Relaxed structures: C2/m CuAl(11-2) on P-3m1 SrZn2As2(10-11)

2 cells of CuAl(11-2) on 3 of SrZn2As2(10-11), with [021] along [1-10-1]; the film is strained by +0.0% and −5.0% in the plane and +2.0% along its normal. The learned potential PET-MAD placed the film on the substrate, for up to three pairs of terminations. DFT then relaxed up to 6 Å on each side of the interface, with the rest of the substrate held and the rest of the film rigid, and the same atoms of each slab alone.

The strained slab of C2/m CuAl(11-2) alone (50 Al and 50 Cu atoms), relaxed in r2SCAN+rVV10:
100
Lattice="-6.3034 -8.1093 0 6.3034 -8.1093 0 0 0 25.6" pbc="T T F"
Cu -1.521 -9.038 6.841
Cu 4.782 -9.038 6.841
Al -0.914 -11.34 7.09
Al -3.442 -10.367 7.12
Al 2.862 -10.367 7.12
Al -1.419 -6.69 7.102
Al 4.885 -6.69 7.102
Al -0.914 -3.231 7.09
Cu -2.945 -4.729 7.283
Cu 3.358 -4.73 7.283
Cu -3.584 -7.93 7.528
Cu 2.72 -7.929 7.527
Al 1.251 -14.156 7.653
Al 1.251 -6.047 7.653
Al 0.573 -9.113 7.959
Al 0.573 -1.004 7.959
Cu 1.269 -11.725 8.161
Cu 1.27 -3.616 8.161
Cu -0.72 -13.104 8.707
Cu -0.72 -4.995 8.706
Al -1.986 -8.746 9.28
Al 4.318 -8.746 9.28
Cu -2.745 -6.27 9.295
Cu 3.558 -6.27 9.295
Al -2.75 -11.944 9.599
Al -2.75 -3.835 9.599
Cu -4.177 -10.006 9.822
Cu 2.126 -10.006 9.822
Al -4.549 -7.609 9.942
Al 1.755 -7.609 9.942
Cu 1.36 -13.319 10.164
Al -0.059 -11.309 10.243
Cu 1.36 -5.209 10.164
Al -0.059 -3.199 10.243
Al -0.791 -14.646 10.678
Cu -0.034 -8.929 10.719
Al -0.79 -6.537 10.678
Cu -0.034 -0.82 10.719
Cu -2.039 -10.287 11.287
Cu 4.264 -10.287 11.287
Cu 2.258 -11.625 11.824
Al -3.274 -5.924 11.837
Al 3.03 -5.924 11.837
Cu 2.257 -3.516 11.824
Al -4.045 -9.228 12.253
Al 2.259 -9.228 12.253
Cu -5.441 -7.239 12.402
Cu 0.862 -7.239 12.402
Al 0.46 -12.947 12.561
Al 0.46 -4.838 12.561
Cu 0.055 -10.545 12.72
Cu 0.055 -2.436 12.72
Al -1.341 -8.556 12.869
Al 4.963 -8.556 12.869
Cu -1.341 -14.27 13.282
Al -2.105 -11.857 13.27
Cu -1.341 -6.161 13.282
Al -2.105 -3.748 13.27
Cu -3.346 -7.492 13.82
Cu 2.957 -7.492 13.82
Al 1.723 -11.237 14.409
Cu -5.362 -8.839 14.371
Cu 0.941 -8.839 14.371
Al 1.723 -3.128 14.409
Al 0.977 -14.546 14.83
Al 0.977 -6.437 14.83
Cu -0.458 -12.551 14.931
Cu -0.458 -4.442 14.931
Al -0.836 -10.167 15.155
Al -0.836 -2.057 15.155
Cu -1.238 -7.758 15.254
Cu 5.065 -7.758 15.254
Al -2.663 -5.794 15.446
Al 3.641 -5.794 15.446
Cu -2.651 -11.475 15.847
Cu 3.652 -11.475 15.847
Al -3.378 -9.036 15.816
Al 2.926 -9.036 15.816
Cu 1.612 -12.739 16.386
Cu 1.612 -4.63 16.386
Cu -0.374 -14.156 16.9
Al -5.907 -8.457 16.929
Al 0.397 -8.457 16.929
Cu -0.374 -6.047 16.9
Al -0.416 -11.822 17.481
Al -0.417 -3.713 17.481
Cu -1.778 -9.818 17.568
Cu 4.525 -9.818 17.568
Cu -2.498 -5.008 17.783
Cu 3.805 -5.008 17.783
Al -1.969 -7.425 17.937
Al 4.335 -7.425 17.937
Al -4.482 -6.413 18.008
Al 1.822 -6.413 18.008
Al -3.915 -11.141 18.127
Al 2.389 -11.141 18.127
Cu -3.907 -8.739 18.295
Cu 2.396 -8.739 18.295
Cu 0.363 -9.977 18.774
Cu 0.363 -1.867 18.774
